Relaxed structures: Cmcm LaRh(010) on I4/mmm BaO2(001)

8 cells of LaRh(010) on 9 of BaO2(001), with [101] along [100]; the film is strained by +1.4% and −1.9% in the plane and +0.7% along its normal. The learned potential PET-MAD placed the film on the substrate, for up to three pairs of terminations. DFT then relaxed up to 6 Å on each side of the interface, with the rest of the substrate held and the rest of the film rigid, and the same atoms of each slab alone.

The interface (54 Ba, 32 La, 108 O and 32 Rh atoms), relaxed in r2SCAN+rVV10:
226
Lattice="11.3711 0 0 0 11.3711 0 0 0 43.2" pbc="T T F"
O 3.787 3.781 6.664
O 7.577 3.781 6.664
O 11.367 3.781 6.664
O 3.787 7.572 6.664
O 7.577 7.572 6.664
O 11.367 7.572 6.664
O 3.787 11.362 6.664
O 7.577 11.362 6.664
O 11.367 11.362 6.664
Ba 1.89 1.882 7.422
Ba 5.68 1.882 7.422
Ba 9.47 1.882 7.422
Ba 1.89 5.672 7.422
Ba 5.68 5.672 7.422
Ba 9.47 5.672 7.422
Ba 1.89 9.462 7.422
Ba 5.68 9.462 7.422
Ba 9.47 9.462 7.422
O 3.784 3.783 8.157
O 7.574 3.783 8.157
O 11.365 3.783 8.157
O 3.784 7.573 8.157
O 7.574 7.573 8.157
O 11.365 7.573 8.157
O 3.784 11.364 8.157
O 7.574 11.364 8.157
O 11.365 11.364 8.157
O 1.892 1.897 10.06
O 5.683 1.897 10.06
O 9.473 1.897 10.06
O 1.892 5.687 10.06
O 5.683 5.687 10.06
O 9.473 5.687 10.06
O 1.892 9.477 10.06
O 5.683 9.477 10.06
O 9.473 9.477 10.06
Ba 3.787 3.784 10.802
Ba 7.577 3.784 10.802
Ba 11.368 3.784 10.802
Ba 3.787 7.574 10.802
Ba 7.577 7.574 10.802
Ba 11.368 7.574 10.802
Ba 3.787 11.365 10.802
Ba 7.577 11.365 10.802
Ba 11.368 11.365 10.802
O 1.895 1.895 11.539
O 5.686 1.895 11.539
O 9.476 1.895 11.539
O 1.895 5.686 11.539
O 5.686 5.686 11.539
O 9.476 5.686 11.539
O 1.895 9.476 11.539
O 5.686 9.476 11.539
O 9.476 9.476 11.539
O 0 0 13.456
O 3.79 0 13.456
O 7.581 0 13.456
O 0 3.79 13.456
O 3.79 3.79 13.456
O 7.581 3.79 13.456
O 0 7.581 13.456
O 3.79 7.581 13.456
O 7.581 7.581 13.456
Ba 1.895 1.895 14.201
Ba 5.686 1.895 14.201
Ba 9.476 1.895 14.201
Ba 1.895 5.686 14.201
Ba 5.686 5.686 14.201
Ba 9.476 5.686 14.201
Ba 1.895 9.476 14.201
Ba 5.686 9.476 14.201
Ba 9.476 9.476 14.201
O 0 0 14.946
O 3.79 0 14.946
O 7.581 0 14.946
O 0 3.79 14.946
O 3.79 3.79 14.946
O 7.581 3.79 14.946
O 0 7.581 14.946
O 3.79 7.581 14.946
O 7.581 7.581 14.946
O 1.895 1.895 16.862
O 5.686 1.895 16.862
O 9.476 1.895 16.862
O 1.895 5.686 16.862
O 5.686 5.686 16.862
O 9.476 5.686 16.862
O 1.895 9.476 16.862
O 5.686 9.476 16.862
O 9.476 9.476 16.862
Ba 0 0 17.607
Ba 3.79 0 17.607
Ba 7.581 0 17.607
Ba 0 3.79 17.607
Ba 3.79 3.79 17.607
Ba 7.581 3.79 17.607
Ba 0 7.581 17.607
Ba 3.79 7.581 17.607
Ba 7.581 7.581 17.607
O 1.895 1.895 18.352
O 5.686 1.895 18.352
O 9.476 1.895 18.352
O 1.895 5.686 18.352
O 5.686 5.686 18.352
O 9.476 5.686 18.352
O 1.895 9.476 18.352
O 5.686 9.476 18.352
O 9.476 9.476 18.352
O 0 0 20.269
O 3.79 0 20.269
O 7.581 0 20.269
O 0 3.79 20.269
O 3.79 3.79 20.269
O 7.581 3.79 20.269
O 0 7.581 20.269
O 3.79 7.581 20.269
O 7.581 7.581 20.269
Ba 1.896 1.873 20.888
Ba 9.461 5.691 20.888
Ba 5.698 9.469 20.9
Ba 5.693 1.923 21.034
Ba 1.92 5.703 21.005
Ba 9.476 1.885 21.057
Ba 9.507 9.503 21.062
Ba 5.668 5.645 21.196
Ba 1.866 9.464 21.185
O 3.824 0.013 21.739
O 3.686 3.709 21.743
O 11.304 7.495 21.746
O 3.854 7.644 21.742
O 7.612 7.598 21.734
O 7.536 11.349 21.748
O 0.036 0.091 21.756
O 0.009 3.808 21.76
O 7.679 3.813 21.752
O 5.672 1.967 23.674
O 1.909 5.663 23.677
O 9.512 9.548 23.701
O 9.602 1.955 23.767
O 5.642 5.632 23.773
O 1.875 9.435 23.787
Ba 3.861 7.56 24.294
Ba 7.578 7.572 24.26
Ba 3.863 11.163 24.285
Ba 7.571 0.074 24.403
Ba 3.724 3.688 24.404
Ba 7.526 3.844 24.418
Ba 11.292 3.938 24.449
Ba 0.039 7.641 24.387
Ba 0.077 0.02 24.493
O 5.812 9.403 24.679
O 9.42 5.655 24.882
O 2.09 1.613 25.074
O 5.676 2.018 25.165
O 2.036 5.739 25.152
O 9.529 9.536 25.201
O 9.536 1.968 25.268
O 6.93 7.197 26.729
O 3.616 10.322 26.731
O 11.211 7.116 26.926
O 6.922 11.347 26.916
O 3.476 3.531 27.102
La 5.835 9.32 27.139
La 2.844 1.088 27.335
La 9.001 6.308 27.298
La 2.976 5.958 27.538
La 5.688 3.397 27.832
La 8.832 0.553 27.878
La 11.206 3.194 28.036
La 0.405 9.024 28.007
Rh 5.765 6.172 28.205
Rh 3.06 9.079 28.334
Rh 0.226 0.605 28.54
Rh 8.611 3.487 28.506
Rh 0.489 5.794 28.48
Rh 5.83 0.933 28.566
Rh 2.465 3.756 29.08
Rh 8.998 9.051 29.192
Rh 4.361 7.531 30.078
Rh 4.239 2.051 30.425
Rh 7.057 4.848 30.359
Rh 10.496 7.266 30.406
Rh 1.627 10.512 30.435
Rh 7.1 10.556 30.368
Rh 10.019 1.922 30.558
La 7.16 7.622 30.805
La 4.403 10.487 30.814
Rh 1.147 5.016 30.937
La 7.161 1.968 31.045
La 1.533 1.913 31.129
La 9.795 4.748 31.058
La 4.298 4.819 31.052
La 1.727 7.719 31.075
La 10.136 10.461 31.131
La 4.359 1.942 33.597
La 10.044 1.942 33.597
La 1.516 4.785 33.597
La 7.202 4.785 33.597
La 4.359 7.627 33.597
La 10.044 7.627 33.597
La 1.516 10.47 33.597
La 7.202 10.47 33.597
Rh 1.527 1.949 34.135
Rh 7.212 1.949 34.135
Rh 4.369 4.792 34.135
Rh 10.055 4.792 34.135
Rh 1.527 7.634 34.135
Rh 7.212 7.634 34.135
Rh 4.369 10.477 34.135
Rh 10.055 10.477 34.135
Rh 2.937 0.519 36.155
Rh 8.623 0.519 36.155
Rh 0.094 3.362 36.155
Rh 5.78 3.362 36.155
Rh 2.937 6.204 36.155
Rh 8.623 6.204 36.155
Rh 0.094 9.047 36.155
Rh 5.78 9.047 36.155
La 0.091 0.514 36.74
La 5.777 0.514 36.74
La 2.934 3.356 36.74
La 8.62 3.356 36.74
La 0.091 6.199 36.74
La 5.777 6.199 36.74
La 2.934 9.042 36.74
La 8.62 9.042 36.74

The strained slab of Cmcm LaRh(010) alone (32 La and 32 Rh atoms), relaxed in r2SCAN+rVV10:
64
Lattice="11.3711 0 0 0 11.3711 0 0 0 22.4" pbc="T T F"
La 3.045 0.464 6.678
La 8.746 0.473 6.677
La 0.215 3.316 6.678
La 5.889 3.304 6.678
La 8.731 6.15 6.678
La 3.061 6.158 6.677
La 0.203 8.99 6.678
La 5.901 9.002 6.678
Rh 11.367 0.283 7.331
Rh 6.093 0.674 7.333
Rh 2.849 3.115 7.332
Rh 8.926 3.526 7.332
Rh 5.681 5.968 7.332
Rh 0.406 6.36 7.333
Rh 8.534 8.801 7.331
Rh 3.241 9.211 7.333
Rh 4.468 1.892 9.267
Rh 10.149 1.905 9.267
Rh 1.627 4.738 9.265
Rh 7.301 4.741 9.266
Rh 4.464 7.59 9.267
Rh 10.153 7.578 9.267
Rh 1.616 10.426 9.266
Rh 7.313 10.423 9.265
La 1.589 1.859 9.911
La 7.346 1.932 9.912
La 4.431 4.703 9.911
La 10.189 4.775 9.911
La 7.274 7.545 9.911
La 1.661 7.617 9.911
La 10.117 10.388 9.911
La 4.503 10.46 9.911
La 4.464 1.893 12.445
La 10.15 1.893 12.445
La 1.622 4.736 12.445
La 7.307 4.736 12.445
La 4.464 7.579 12.445
La 10.15 7.579 12.445
La 1.622 10.421 12.445
La 7.307 10.421 12.445
Rh 1.632 1.9 12.984
Rh 7.318 1.9 12.984
Rh 4.475 4.743 12.984
Rh 10.16 4.743 12.984
Rh 1.632 7.586 12.984
Rh 7.318 7.586 12.984
Rh 4.475 10.428 12.984
Rh 10.16 10.428 12.984
Rh 3.043 0.47 15.003
Rh 8.728 0.47 15.003
Rh 0.2 3.313 15.003
Rh 5.885 3.313 15.003
Rh 3.043 6.156 15.003
Rh 8.728 6.156 15.003
Rh 0.2 8.998 15.003
Rh 5.885 8.998 15.003
La 0.197 0.465 15.588
La 5.882 0.465 15.588
La 3.039 3.308 15.588
La 8.725 3.308 15.588
La 0.197 6.151 15.588
La 5.882 6.151 15.588
La 3.039 8.993 15.588
La 8.725 8.993 15.588
